Relaxed structures from a DFT study of a Si vacancy near the interface of pseudomorphic Si0.75Ge0.25 on Si(001)

They can include metastable forms and reference structures, such as a clean host or a free molecule. Learned potentials proposed many of the starting structures, and made any amorphous part.

A periodic cell (Ge30Si209, charge +1, net moment 1 μB), relaxed in r2SCAN:
239
Lattice="12.174 0 0 0 12.174 0 0 0 32.9198" pbc="T T T"
Si 7.916 0.597 0.696
Si 11.566 1.852 0.702
Si 3.04 3.029 0.719
Si 6.681 4.284 0.699
Ge 10.345 5.472 0.722
Si 1.831 6.68 0.717
Si 5.471 7.922 0.714
Ge 9.122 9.132 0.721
Ge 0.631 10.306 0.698
Si 4.271 11.562 0.723
Ge 0.014 0.023 2.094
Si 3.66 1.213 2.089
Ge 7.311 2.442 2.091
Si 10.97 3.633 2.116
Si 2.408 4.848 2.071
Si 6.106 6.107 2.065
Si 9.751 7.307 2.127
Si 1.231 8.478 2.115
Si 4.857 9.736 2.095
Si 8.473 10.976 2.095
Ge 4.249 5.496 3.449
Si 7.911 6.711 3.446
Si 1.863 0.609 3.475
Si 5.47 1.798 3.47
Si 9.163 3.03 3.485
Si 0.604 4.276 3.472
Si 11.581 7.894 3.483
Si 3.039 9.135 3.475
Si 6.67 10.354 3.469
Ge 10.308 11.568 3.502
Si 6.087 0.004 4.849
Si 7.294 8.52 4.8
Si 10.972 9.711 4.835
Si 2.463 10.974 4.834
Si 9.721 1.243 4.9
Ge 1.209 2.433 4.878
Ge 4.869 3.627 4.886
Ge 8.532 4.88 4.861
Si 0.005 6.082 4.869
Si 3.61 7.32 4.851
Si 7.888 0.642 6.231
Si 1.823 6.69 6.241
Ge 5.48 7.885 6.213
Ge 9.135 9.084 6.21
Ge 0.615 10.369 6.233
Si 4.258 11.618 6.209
Si 11.534 1.825 6.279
Si 3.028 3.051 6.291
Si 6.708 4.255 6.27
Si 10.381 5.468 6.26
Si 3.649 1.226 7.629
Si 7.303 2.442 7.628
Si 10.955 3.652 7.644
Si 2.425 4.88 7.633
Si 6.082 6.057 7.635
Si 9.722 7.256 7.627
Si 1.205 8.51 7.601
Ge 4.88 9.79 7.606
Ge 8.54 10.98 7.623
Si 12.164 0.026 7.657
Si 1.826 0.631 9
Si 5.472 1.858 8.982
Si 9.126 3.032 9.004
Si 0.606 4.271 9.007
Si 4.26 5.449 8.992
Si 7.908 6.653 8.986
Ge 11.55 7.923 9.016
Ge 3.011 9.158 9.015
Si 6.712 10.354 9.003
Si 10.368 11.573 9.046
Ge 6.115 0.032 10.378
Si 9.723 1.222 10.39
Si 1.234 2.454 10.363
Si 4.862 3.648 10.385
Si 8.496 4.847 10.362
Si 0.017 6.079 10.391
Ge 3.654 7.275 10.409
Ge 7.316 8.51 10.386
Si 10.949 9.763 10.437
Si 2.371 11 10.399
Si 3.031 3.06 11.748
Si 6.689 4.264 11.746
Si 7.934 0.621 11.8
Ge 11.584 1.799 11.766
Ge 10.325 5.504 11.756
Si 1.805 6.681 11.787
Si 5.492 7.879 11.79
Si 9.132 9.152 11.803
Si 0.608 10.344 11.796
Ge 4.243 11.578 11.777
Si 7.312 2.48 13.142
Si 2.439 4.867 13.14
Si 1.234 8.513 13.14
Si 3.593 1.266 13.159
Ge 10.958 3.658 13.207
Si 6.085 6.062 13.153
Si 9.683 7.321 13.168
Ge 4.875 9.709 13.198
Si 8.529 10.977 13.172
Si 0.013 12.144 13.186
Si 1.846 0.569 14.541
Ge 5.461 1.842 14.519
Si 0.67 4.247 14.542
Si 4.268 5.43 14.485
Si 7.872 6.687 14.544
Ge 11.546 7.93 14.524
Si 10.36 11.557 14.535
Si 9.08 3.075 14.561
Si 3.025 9.068 14.56
Si 6.723 10.373 14.552
Ge 9.779 1.241 15.923
Ge 1.433 2.47 15.946
Si 8.311 4.822 15.935
Ge 12.13 6.037 15.938
Si 3.65 7.222 15.902
Si 7.291 8.526 15.916
Si 10.946 9.762 15.931
Si 2.454 10.922 15.91
Si 6.096 0.019 15.952
Si 7.925 0.599 17.319
Si 11.668 1.851 17.309
Si 3.437 3.121 17.273
Si 6.384 4.13 17.272
Si 10.219 5.416 17.288
Si 1.837 6.663 17.304
Si 5.463 7.884 17.268
Si 9.124 9.114 17.28
Si 0.62 10.342 17.276
Si 4.271 11.542 17.288
Si 3.716 1.22 18.645
Si 10.955 3.642 18.648
Si 2.508 4.845 18.635
Si 6.045 6.046 18.63
Si 9.722 7.279 18.636
Si 1.225 8.509 18.638
Si 4.872 9.711 18.643
Si 0.027 12.169 18.646
Si 7.268 2.424 18.651
Si 8.525 10.933 18.655
Si 1.852 0.618 19.994
Si 9.125 3.027 20.001
Si 0.638 4.24 19.979
Si 7.901 6.656 19.988
Si 11.567 7.889 19.988
Si 3.045 9.121 20.008
Si 6.698 10.32 20.01
Si 10.361 11.552 20
Si 5.502 1.781 20.058
Si 4.263 5.486 20.051
Si 0.023 6.072 21.348
Si 9.736 1.197 21.362
Si 1.225 2.427 21.363
Si 4.878 3.636 21.381
Si 8.524 4.85 21.364
Si 3.649 7.312 21.394
Si 7.298 8.488 21.36
Si 10.964 9.719 21.356
Si 2.451 10.957 21.36
Si 6.103 12.132 21.399
Si 7.928 0.582 22.743
Si 11.566 1.815 22.72
Si 3.047 3.034 22.735
Si 6.705 4.243 22.738
Si 10.364 5.46 22.712
Si 1.825 6.688 22.738
Si 5.485 7.901 22.742
Si 9.135 9.105 22.715
Si 0.616 10.34 22.716
Si 4.265 11.546 22.743
Si 3.654 1.206 24.094
Si 7.313 2.415 24.095
Si 10.962 3.639 24.085
Si 2.436 4.86 24.095
Si 6.094 6.071 24.096
Si 9.75 7.286 24.08
Si 1.218 8.518 24.091
Si 4.874 9.725 24.103
Si 8.533 10.929 24.093
Si 0.002 12.162 24.083
Si 7.925 6.681 25.449
Si 1.826 0.599 25.45
Si 5.482 1.813 25.453
Si 9.137 3.03 25.452
Si 0.611 4.251 25.453
Si 4.265 5.466 25.454
Si 11.568 7.905 25.45
Si 3.045 9.118 25.456
Si 6.703 10.334 25.457
Si 10.356 11.549 25.452
Si 9.744 1.205 26.814
Si 1.219 2.426 26.814
Si 4.873 3.639 26.813
Si 8.525 4.855 26.814
Si 0.001 6.078 26.813
Si 3.654 7.293 26.813
Si 7.314 8.507 26.813
Si 10.962 9.728 26.817
Si 2.437 10.949 26.812
Si 6.09 12.162 26.815
Si 7.915 0.6 28.175
Si 11.569 1.819 28.178
Si 3.048 3.035 28.174
Si 6.697 4.249 28.175
Si 10.349 5.466 28.175
Si 1.829 6.688 28.174
Si 5.484 7.9 28.169
Si 9.134 9.124 28.178
Si 0.615 10.339 28.175
Si 4.262 11.557 28.176
Si 3.655 1.212 29.539
Si 7.302 2.424 29.539
Si 10.959 3.645 29.543
Si 2.439 4.863 29.534
Si 6.082 6.075 29.534
Si 9.737 7.293 29.533
Si 1.224 8.515 29.536
Si 4.876 9.726 29.528
Si 8.524 10.952 29.539
Si 0.007 12.167 29.535
Si 1.831 0.603 30.901
Si 5.477 1.821 30.908
Si 9.127 3.034 30.9
Si 0.618 4.257 30.898
Si 4.258 5.473 30.904
Si 7.905 6.69 30.891
Si 11.567 7.902 30.886
Si 3.057 9.118 30.895
Si 6.694 10.344 30.895
Si 10.354 11.567 30.894
Si 8.497 4.861 32.247
Si 7.277 8.51 32.25
Si 10.955 9.73 32.229
Si 2.475 10.954 32.247
Si 9.745 1.214 32.268
Si 1.222 2.432 32.263
Si 4.859 3.648 32.271
Si 0.021 6.091 32.254
Si 3.652 7.298 32.273
Si 6.088 12.166 32.266

A periodic cell (Ge30Si209, charge +1, net moment 1 μB), relaxed in r2SCAN:
239
Lattice="12.174 0 0 0 12.174 0 0 0 32.9198" pbc="T T T"
Si 7.907 0.59 0.686
Si 11.556 1.844 0.692
Si 3.03 3.023 0.712
Si 6.671 4.276 0.691
Ge 10.335 5.465 0.713
Si 1.821 6.675 0.708
Si 5.462 7.916 0.704
Ge 9.114 9.125 0.71
Ge 0.622 10.299 0.688
Si 4.262 11.556 0.715
Ge 0.004 0.013 2.087
Si 3.65 1.204 2.083
Ge 7.299 2.43 2.085
Si 10.958 3.621 2.105
Si 2.398 4.84 2.063
Si 6.097 6.1 2.056
Si 9.741 7.299 2.116
Si 1.221 8.471 2.107
Si 4.851 9.729 2.087
Si 8.466 10.967 2.085
Ge 4.242 5.484 3.439
Si 7.903 6.701 3.438
Si 1.853 0.597 3.469
Si 5.46 1.782 3.467
Si 9.152 3.015 3.477
Si 0.592 4.263 3.46
Si 11.571 7.882 3.474
Si 3.033 9.122 3.464
Si 6.666 10.341 3.462
Ge 10.298 11.555 3.495
Ge 8.521 4.866 4.849
Si 3.607 7.307 4.842
Si 7.292 8.507 4.796
Si 10.961 9.694 4.83
Si 2.458 10.957 4.826
Si 6.081 12.157 4.847
Si 9.707 1.226 4.894
Ge 1.196 2.42 4.87
Ge 4.861 3.613 4.877
Si 12.167 6.066 4.856
Si 7.878 0.622 6.232
Si 10.367 5.453 6.248
Si 1.815 6.667 6.22
Ge 5.476 7.871 6.206
Ge 9.129 9.074 6.216
Ge 0.608 10.354 6.22
Si 4.25 11.59 6.206
Si 11.519 1.81 6.27
Si 3.019 3.032 6.279
Si 6.701 4.239 6.261
Si 12.158 0.008 7.642
Si 3.648 1.205 7.616
Si 7.293 2.428 7.625
Si 10.933 3.635 7.633
Si 2.418 4.861 7.618
Si 6.082 6.041 7.624
Si 9.711 7.229 7.627
Si 1.2 8.48 7.584
Ge 4.876 9.76 7.615
Ge 8.528 10.963 7.635
Si 1.827 0.6 8.975
Si 5.462 1.838 8.976
Si 9.108 3.024 9.01
Si 0.594 4.244 8.98
Si 4.258 5.429 8.973
Si 7.896 6.636 8.991
Ge 11.549 7.913 9.002
Ge 2.982 9.127 9.01
Si 6.695 10.341 9.021
Si 10.37 11.569 9.041
Si 1.245 2.432 10.337
Ge 6.11 0.029 10.385
Si 9.734 1.216 10.387
Si 4.846 3.637 10.378
Si 8.466 4.832 10.38
Si 0.007 6.037 10.382
Ge 3.641 7.219 10.427
Ge 7.29 8.482 10.396
Si 10.938 9.74 10.424
Si 2.369 10.971 10.388
Si 2.998 3.108 11.717
Si 7.949 0.633 11.794
Ge 11.613 1.798 11.753
Si 6.646 4.259 11.768
Ge 10.317 5.487 11.75
Si 1.788 6.593 11.784
Si 5.456 7.864 11.812
Si 9.114 9.144 11.789
Si 0.602 10.301 11.77
Ge 4.204 11.614 11.763
Si 3.611 1.321 13.14
Si 7.384 2.485 13.127
Si 9.627 7.304 13.145
Si 1.216 8.445 13.139
Ge 11.187 3.725 13.198
Si 5.881 6.003 13.182
Ge 4.846 9.725 13.185
Si 8.521 10.97 13.154
Si 0.028 12.118 13.164
Si 1.082 4.443 14.428
Si 1.845 0.601 14.51
Ge 5.505 1.865 14.519
Si 9.211 3.118 14.518
Si 3.931 5.399 14.542
Si 7.785 6.668 14.515
Ge 11.501 7.926 14.519
Si 6.711 10.362 14.543
Si 10.355 11.561 14.51
Si 2.988 9.102 14.555
Ge 9.737 1.241 15.891
Ge 1.28 2.488 15.867
Si 4.83 3.691 15.913
Si 8.512 4.893 15.883
Ge 0.069 6.064 15.9
Si 3.61 7.288 15.917
Si 7.286 8.518 15.889
Si 10.934 9.776 15.916
Si 2.424 10.956 15.893
Si 6.081 12.167 15.908
Si 7.884 0.612 17.279
Si 11.578 1.877 17.268
Si 3.084 3.042 17.328
Si 6.688 4.289 17.252
Si 10.339 5.467 17.257
Si 1.839 6.739 17.344
Si 5.468 7.91 17.255
Si 9.114 9.132 17.259
Si 0.598 10.373 17.265
Si 4.25 11.56 17.26
Si 0.008 0.032 18.62
Si 7.284 2.449 18.621
Si 10.947 3.668 18.642
Si 6.085 6.099 18.63
Si 9.75 7.312 18.615
Si 4.857 9.737 18.625
Si 8.509 10.959 18.628
Si 3.66 1.198 18.655
Si 2.44 4.88 18.66
Si 1.208 8.566 18.662
Si 1.822 0.616 20.005
Si 5.481 1.829 20.006
Si 9.113 3.051 19.991
Si 0.603 4.275 20.005
Si 4.268 5.487 20.01
Si 7.921 6.704 19.984
Si 11.556 7.929 20.001
Si 3.043 9.15 20.01
Si 6.686 10.348 19.99
Si 10.344 11.583 19.977
Si 6.087 0 21.361
Si 9.729 1.223 21.351
Si 1.209 2.444 21.361
Si 4.869 3.657 21.366
Si 8.515 4.878 21.353
Si 12.168 6.101 21.362
Si 3.65 7.315 21.363
Si 7.302 8.527 21.352
Si 10.947 9.758 21.353
Si 2.432 10.969 21.371
Si 7.911 0.608 22.72
Si 11.555 1.831 22.716
Si 3.037 3.051 22.721
Si 6.695 4.265 22.722
Si 10.342 5.484 22.718
Si 1.822 6.704 22.722
Si 5.479 7.919 22.72
Si 9.125 9.142 22.717
Si 0.6 10.354 22.721
Si 4.259 11.576 22.726
Si 12.164 0.006 24.082
Si 3.646 1.226 24.084
Si 7.301 2.436 24.08
Si 10.949 3.656 24.08
Si 2.428 4.876 24.082
Si 6.083 6.091 24.082
Si 9.733 7.311 24.077
Si 1.209 8.528 24.083
Si 4.867 9.744 24.081
Si 8.516 10.96 24.087
Si 1.818 0.614 25.442
Si 5.474 1.829 25.442
Si 9.125 3.043 25.443
Si 0.602 4.264 25.442
Si 4.256 5.481 25.441
Si 7.91 6.698 25.442
Si 11.558 7.915 25.443
Si 3.039 9.135 25.44
Si 6.689 10.35 25.446
Si 10.342 11.568 25.447
Si 6.078 0.001 26.805
Si 9.732 1.219 26.81
Si 1.21 2.439 26.805
Si 4.863 3.653 26.802
Si 8.513 4.868 26.804
Si 12.165 6.088 26.805
Si 3.644 7.306 26.8
Si 7.3 8.521 26.804
Si 10.95 9.739 26.807
Si 2.428 10.96 26.802
Si 7.903 0.607 28.167
Si 11.561 1.828 28.169
Si 3.039 3.044 28.164
Si 6.687 4.257 28.166
Si 10.339 5.472 28.165
Si 1.821 6.696 28.163
Si 5.472 7.908 28.16
Si 9.124 9.13 28.168
Si 0.605 10.347 28.163
Si 4.252 11.566 28.167
Si 3.645 1.219 29.53
Si 7.291 2.429 29.53
Si 10.949 3.65 29.535
Si 2.429 4.87 29.524
Si 6.071 6.081 29.525
Si 9.726 7.297 29.523
Si 1.213 8.521 29.526
Si 4.864 9.733 29.519
Si 8.513 10.956 29.529
Si 12.172 12.172 29.525
Si 1.821 0.604 30.892
Si 5.467 1.822 30.899
Si 9.117 3.034 30.89
Si 0.609 4.258 30.889
Si 4.248 5.474 30.896
Si 7.895 6.689 30.882
Si 11.557 7.901 30.875
Si 3.046 9.12 30.886
Si 6.683 10.344 30.885
Si 10.345 11.567 30.883
Si 8.486 4.858 32.238
Si 0.01 6.09 32.245
Si 7.267 8.508 32.24
Si 10.946 9.728 32.219
Si 2.465 10.954 32.239
Si 9.735 1.211 32.258
Si 1.212 2.43 32.254
Si 4.848 3.647 32.264
Si 3.641 7.298 32.265
Si 6.078 12.165 32.257

A periodic cell (Ge30Si209, charge +1, net moment 1 μB), relaxed in r2SCAN:
239
Lattice="12.174 0 0 0 12.174 0 0 0 32.9198" pbc="T T T"
Si 7.928 0.597 0.69
Si 11.576 1.853 0.691
Si 3.051 3.029 0.71
Si 6.692 4.284 0.692
Ge 10.353 5.473 0.717
Si 1.84 6.685 0.708
Si 5.479 7.925 0.707
Ge 9.13 9.135 0.713
Ge 0.639 10.309 0.688
Si 4.279 11.564 0.714
Ge 0.027 0.026 2.085
Si 3.671 1.213 2.083
Ge 7.321 2.44 2.087
Si 10.978 3.628 2.108
Si 2.42 4.848 2.058
Si 6.117 6.108 2.057
Si 9.76 7.311 2.118
Si 1.242 8.483 2.107
Si 4.868 9.74 2.088
Si 8.489 10.978 2.093
Ge 4.26 5.495 3.438
Si 7.925 6.707 3.438
Si 1.875 0.604 3.47
Si 5.482 1.792 3.466
Si 9.176 3.018 3.484
Si 0.619 4.27 3.455
Si 11.592 7.897 3.472
Si 3.052 9.138 3.469
Si 6.684 10.352 3.462
Ge 10.329 11.567 3.5
Si 0.018 6.077 4.841
Si 3.625 7.32 4.839
Si 7.312 8.517 4.791
Si 11.003 9.713 4.836
Si 2.48 10.974 4.838
Si 6.101 12.172 4.849
Si 9.733 1.232 4.908
Ge 1.215 2.429 4.868
Ge 4.878 3.623 4.875
Ge 8.545 4.873 4.852
Si 7.899 0.621 6.241
Si 10.406 5.458 6.238
Si 1.831 6.684 6.215
Ge 5.495 7.881 6.201
Ge 9.157 9.087 6.194
Ge 0.648 10.361 6.25
Si 4.277 11.613 6.216
Si 11.549 1.819 6.283
Si 3.039 3.039 6.279
Si 6.719 4.246 6.258
Si 3.667 1.228 7.633
Si 7.313 2.434 7.623
Si 10.964 3.653 7.643
Si 2.416 4.871 7.599
Si 6.095 6.049 7.615
Si 9.765 7.257 7.587
Si 1.248 8.482 7.609
Ge 4.901 9.777 7.609
Ge 8.547 10.951 7.642
Si 0.015 0.025 7.663
Si 4.253 5.426 8.947
Si 7.95 6.663 8.925
Si 1.857 0.617 9.01
Si 5.496 1.85 8.991
Si 9.126 3.039 8.998
Si 0.623 4.261 9.005
Ge 11.575 7.917 9.004
Ge 3.064 9.109 9.039
Si 6.712 10.324 9.037
Si 10.381 11.583 9.039
Si 8.478 4.881 10.332
Ge 6.127 0.02 10.39
Si 9.731 1.236 10.376
Si 1.272 2.451 10.366
Si 4.879 3.672 10.368
Si 0.04 6.077 10.384
Ge 7.314 8.433 10.404
Si 10.961 9.763 10.41
Si 2.407 10.957 10.389
Ge 3.74 7.202 10.45
Ge 11.599 1.814 11.746
Si 6.586 4.614 11.713
Ge 10.313 5.539 11.725
Si 7.915 0.76 11.791
Si 3.087 3.019 11.756
Si 1.842 6.645 11.79
Si 9.122 9.206 11.768
Si 0.617 10.331 11.77
Ge 4.279 11.443 11.779
Si 5.712 7.364 11.89
Si 3.653 1.174 13.137
Si 7.26 2.692 13.086
Si 9.612 7.355 13.126
Si 1.228 8.495 13.114
Si 8.501 11.046 13.135
Ge 10.98 3.697 13.166
Si 2.541 4.861 13.151
Ge 4.963 9.453 13.151
Si 0.016 12.139 13.152
Si 1.842 0.57 14.501
Ge 5.491 1.872 14.499
Si 9.088 3.126 14.51
Si 0.694 4.275 14.516
Si 7.811 6.742 14.529
Ge 11.517 7.939 14.506
Si 3.029 9.071 14.533
Si 6.723 10.353 14.524
Si 10.344 11.578 14.497
Si 4.339 5.525 14.558
Ge 9.704 1.252 15.875
Ge 1.242 2.422 15.899
Si 4.882 3.701 15.915
Si 8.473 4.926 15.877
Ge 0.015 6.077 15.915
Si 3.654 7.297 15.923
Si 7.294 8.552 15.911
Si 10.929 9.785 15.901
Si 2.447 10.935 15.87
Si 6.08 12.171 15.881
Si 0.612 10.359 17.246
Si 4.255 11.571 17.246
Si 7.877 0.601 17.273
Si 11.55 1.843 17.283
Si 3.071 3.068 17.29
Si 6.698 4.279 17.283
Si 10.314 5.489 17.275
Si 1.849 6.704 17.314
Si 5.474 7.94 17.279
Si 9.139 9.137 17.278
Si 12.171 0.007 18.621
Si 3.662 1.222 18.627
Si 7.298 2.44 18.633
Si 10.938 3.663 18.636
Si 6.086 6.108 18.638
Si 9.737 7.315 18.639
Si 1.213 8.546 18.635
Si 4.863 9.762 18.635
Si 8.508 10.963 18.637
Si 2.438 4.875 18.658
Si 1.825 0.622 19.984
Si 5.478 1.832 19.999
Si 9.123 3.042 20
Si 0.597 4.272 20
Si 4.267 5.492 20.009
Si 7.911 6.708 20.002
Si 11.569 7.923 20
Si 3.04 9.151 19.999
Si 6.69 10.356 20.003
Si 10.348 11.567 19.988
Si 6.088 0.01 21.363
Si 9.739 1.219 21.357
Si 1.212 2.442 21.354
Si 4.871 3.66 21.362
Si 8.52 4.875 21.358
Si -0.001 6.098 21.362
Si 3.649 7.321 21.36
Si 7.301 8.531 21.364
Si 10.951 9.748 21.359
Si 2.43 10.974 21.358
Si 7.916 0.611 22.723
Si 11.565 1.829 22.718
Si 3.04 3.052 22.716
Si 6.698 4.265 22.723
Si 10.347 5.484 22.72
Si 1.827 6.706 22.722
Si 5.477 7.922 22.724
Si 9.129 9.138 22.724
Si 0.607 10.358 22.719
Si 4.26 11.576 22.72
Si -0.001 0.007 24.084
Si 3.651 1.228 24.081
Si 7.308 2.439 24.083
Si 10.957 3.658 24.08
Si 2.435 4.877 24.081
Si 6.087 6.093 24.082
Si 9.74 7.31 24.082
Si 1.216 8.532 24.082
Si 4.869 9.749 24.082
Si 8.523 10.963 24.087
Si 1.827 0.616 25.443
Si 5.48 1.831 25.441
Si 9.134 3.046 25.444
Si 0.611 4.267 25.442
Si 4.263 5.482 25.442
Si 7.916 6.699 25.444
Si 11.566 7.918 25.444
Si 3.045 9.138 25.442
Si 6.696 10.352 25.445
Si 10.35 11.571 25.448
Si 6.087 0.005 26.804
Si 9.743 1.224 26.81
Si 1.221 2.443 26.806
Si 4.873 3.656 26.802
Si 8.523 4.871 26.806
Si 0.002 6.092 26.806
Si 3.654 7.31 26.8
Si 7.309 8.525 26.804
Si 10.96 9.744 26.807
Si 2.438 10.964 26.804
Si 7.914 0.612 28.166
Si 11.572 1.833 28.17
Si 3.051 3.048 28.166
Si 6.698 4.26 28.167
Si 10.35 5.478 28.166
Si 1.832 6.7 28.163
Si 5.483 7.912 28.16
Si 9.134 9.134 28.167
Si 0.616 10.351 28.165
Si 4.264 11.57 28.167
Si 0.011 0.005 29.526
Si 3.659 1.224 29.531
Si 7.306 2.435 29.531
Si 10.963 3.657 29.536
Si 2.444 4.876 29.526
Si 6.085 6.087 29.525
Si 9.739 7.304 29.524
Si 1.227 8.527 29.527
Si 4.878 9.738 29.519
Si 8.526 10.962 29.529
Si 1.836 0.611 30.891
Si 5.484 1.827 30.9
Si 9.133 3.041 30.892
Si 0.624 4.266 30.89
Si 4.265 5.48 30.897
Si 7.91 6.697 30.883
Si 11.571 7.908 30.877
Si 3.061 9.126 30.886
Si 6.698 10.35 30.886
Si 10.359 11.574 30.883
Si 8.504 4.867 32.239
Si 0.027 6.098 32.247
Si 7.283 8.517 32.242
Si 10.961 9.737 32.22
Si 2.482 10.962 32.238
Si 9.752 1.219 32.258
Si 1.23 2.439 32.253
Si 4.868 3.654 32.263
Si 3.659 7.305 32.265
Si 6.096 12.172 32.259

A periodic cell (Ge30Si209, charge +2), relaxed in r2SCAN:
239
Lattice="12.174 0 0 0 12.174 0 0 0 32.9198" pbc="T T T"
Si 7.918 0.592 0.696
Si 11.567 1.848 0.702
Si 3.041 3.025 0.719
Si 6.682 4.279 0.699
Ge 10.345 5.467 0.723
Si 1.831 6.677 0.716
Si 5.471 7.919 0.714
Ge 9.123 9.127 0.721
Ge 0.631 10.302 0.698
Si 4.272 11.558 0.723
Ge 0.015 0.018 2.095
Si 3.66 1.208 2.089
Ge 7.311 2.436 2.092
Si 10.97 3.627 2.117
Si 2.408 4.844 2.07
Si 6.107 6.103 2.065
Si 9.752 7.303 2.127
Si 1.231 8.474 2.115
Si 4.858 9.732 2.095
Si 8.475 10.972 2.095
Ge 4.25 5.49 3.447
Si 7.913 6.704 3.446
Si 1.865 0.602 3.476
Si 5.471 1.791 3.47
Si 9.164 3.02 3.487
Si 0.606 4.27 3.471
Si 11.583 7.888 3.484
Si 3.04 9.129 3.474
Si 6.673 10.346 3.469
Ge 10.31 11.561 3.503
Si 3.612 7.314 4.85
Si 7.298 8.511 4.802
Si 10.974 9.703 4.838
Si 2.464 10.965 4.836
Si 6.088 12.169 4.849
Si 9.721 1.233 4.905
Ge 1.21 2.426 4.876
Ge 4.87 3.62 4.885
Ge 8.533 4.872 4.861
Si 0.007 6.075 4.869
Si 7.887 0.629 6.235
Si 1.826 6.682 6.24
Ge 5.482 7.876 6.212
Ge 9.14 9.074 6.215
Ge 0.616 10.362 6.236
Si 4.26 11.608 6.21
Si 11.537 1.817 6.279
Si 3.03 3.042 6.289
Si 6.709 4.245 6.269
Si 10.382 5.459 6.26
Si 3.653 1.216 7.628
Si 7.304 2.432 7.628
Si 10.957 3.643 7.644
Si 2.428 4.87 7.631
Si 6.083 6.048 7.633
Si 9.728 7.243 7.631
Si 1.21 8.499 7.604
Ge 4.883 9.778 7.61
Ge 8.538 10.965 7.632
Si 12.165 0.02 7.658
Si 1.831 0.62 8.998
Si 5.474 1.849 8.982
Si 9.127 3.022 9.003
Si 0.611 4.26 9.005
Si 4.263 5.437 8.99
Si 7.907 6.644 8.983
Ge 11.56 7.909 9.021
Ge 3.014 9.15 9.019
Si 6.706 10.341 9.017
Si 10.367 11.569 9.045
Ge 6.117 0.026 10.384
Si 9.717 1.215 10.392
Si 1.239 2.443 10.359
Si 4.865 3.638 10.386
Si 8.496 4.839 10.357
Si 0.031 6.06 10.401
Ge 3.66 7.258 10.414
Ge 7.316 8.488 10.399
Si 10.951 9.754 10.427
Si 2.376 10.992 10.403
Si 3.037 3.041 11.748
Si 6.692 4.253 11.745
Ge 10.321 5.503 11.746
Si 7.926 0.626 11.811
Ge 11.587 1.789 11.755
Si 1.823 6.668 11.804
Si 5.482 7.865 11.809
Si 9.135 9.156 11.795
Si 0.607 10.332 11.786
Ge 4.242 11.58 11.784
Si 1.239 8.505 13.139
Si 3.602 1.263 13.176
Si 7.294 2.48 13.162
Ge 10.953 3.651 13.18
Si 2.454 4.826 13.166
Si 6.106 6.032 13.178
Si 9.698 7.331 13.151
Ge 4.881 9.706 13.201
Si 8.526 10.976 13.167
Si 0.006 12.128 13.171
Si 1.833 0.543 14.523
Si 9.09 3.074 14.545
Si 0.644 4.242 14.53
Si 4.278 5.429 14.517
Si 7.898 6.716 14.536
Ge 11.551 7.933 14.521
Si 10.354 11.553 14.528
Ge 5.423 1.931 14.581
Si 3.03 9.063 14.55
Si 6.721 10.392 14.552
Si 6.077 0.039 15.941
Ge 9.749 1.232 15.911
Ge 1.315 2.421 15.912
Si 8.426 4.868 15.904
Ge 12.161 6.048 15.93
Si 3.667 7.223 15.924
Si 7.3 8.545 15.912
Si 10.947 9.764 15.927
Si 2.447 10.909 15.91
Si 7.905 0.598 17.308
Si 11.603 1.832 17.319
Si 3.199 3.062 17.271
Si 6.594 4.234 17.271
Si 10.277 5.446 17.298
Si 1.842 6.682 17.307
Si 5.48 7.909 17.269
Si 9.128 9.127 17.279
Si 0.613 10.344 17.276
Si 4.264 11.542 17.276
Si 3.705 1.212 18.631
Si 7.274 2.432 18.632
Si 2.491 4.859 18.634
Si 6.058 6.075 18.629
Si 9.729 7.296 18.639
Si 1.222 8.521 18.644
Si 4.872 9.725 18.645
Si 0.018 12.166 18.649
Si 10.953 3.648 18.651
Si 8.523 10.942 18.653
Si 1.839 0.622 19.995
Si 5.493 1.81 20.033
Si 9.124 3.042 20.005
Si 0.627 4.245 19.991
Si 4.269 5.481 20.034
Si 7.913 6.675 19.997
Si 11.568 7.901 19.997
Si 3.046 9.127 20.008
Si 6.696 10.334 20.01
Si 10.354 11.557 20.005
Si 9.734 1.206 21.361
Si 1.227 2.433 21.366
Si 4.876 3.645 21.379
Si 8.519 4.861 21.367
Si 0.017 6.081 21.354
Si 3.651 7.31 21.381
Si 7.296 8.504 21.364
Si 10.961 9.728 21.362
Si 2.452 10.962 21.36
Si 6.098 12.155 21.382
Si 7.921 0.595 22.737
Si 11.564 1.824 22.722
Si 3.047 3.041 22.736
Si 6.701 4.251 22.739
Si 10.361 5.466 22.718
Si 1.828 6.693 22.734
Si 5.481 7.906 22.738
Si 9.134 9.114 22.721
Si 0.615 10.349 22.718
Si 4.266 11.56 22.736
Si 3.654 1.213 24.094
Si 7.311 2.423 24.096
Si 10.96 3.646 24.088
Si 2.436 4.867 24.095
Si 6.091 6.079 24.097
Si 9.747 7.293 24.084
Si 1.22 8.523 24.088
Si 4.873 9.734 24.096
Si 8.527 10.941 24.091
Si 0.001 12.169 24.084
Si 11.569 7.91 25.449
Si 1.826 0.605 25.451
Si 5.482 1.818 25.454
Si 9.135 3.035 25.454
Si 0.611 4.256 25.454
Si 4.264 5.472 25.455
Si 7.922 6.685 25.451
Si 3.047 9.126 25.452
Si 6.7 10.339 25.455
Si 10.352 11.556 25.451
Si 9.742 1.209 26.816
Si 1.218 2.431 26.815
Si 4.872 3.644 26.814
Si 8.524 4.859 26.815
Si 0.001 6.083 26.814
Si 3.654 7.299 26.812
Si 7.312 8.512 26.812
Si 10.96 9.733 26.815
Si 2.436 10.953 26.812
Si 6.088 12.166 26.815
Si 7.913 0.602 28.175
Si 11.569 1.821 28.178
Si 3.048 3.038 28.175
Si 6.696 4.251 28.176
Si 10.349 5.469 28.175
Si 1.83 6.691 28.174
Si 5.484 7.903 28.169
Si 9.134 9.126 28.177
Si 0.614 10.341 28.174
Si 4.261 11.56 28.176
Si 3.654 1.214 29.54
Si 7.301 2.425 29.54
Si 10.958 3.647 29.543
Si 2.439 4.866 29.534
Si 6.082 6.077 29.534
Si 9.736 7.295 29.533
Si 1.223 8.518 29.536
Si 4.875 9.728 29.528
Si 8.523 10.953 29.539
Si 0.007 12.168 29.535
Si 1.831 0.602 30.901
Si 5.477 1.82 30.908
Si 9.127 3.033 30.899
Si 0.618 4.257 30.898
Si 4.259 5.473 30.904
Si 7.906 6.69 30.891
Si 11.566 7.901 30.886
Si 3.057 9.118 30.895
Si 6.694 10.343 30.895
Si 10.354 11.566 30.894
Si 8.497 4.86 32.247
Si 7.277 8.509 32.25
Si 10.955 9.729 32.229
Si 2.475 10.953 32.248
Si 9.745 1.213 32.268
Si 1.222 2.431 32.263
Si 4.859 3.647 32.271
Si 0.02 6.089 32.254
Si 3.651 7.297 32.273
Si 6.088 12.165 32.266
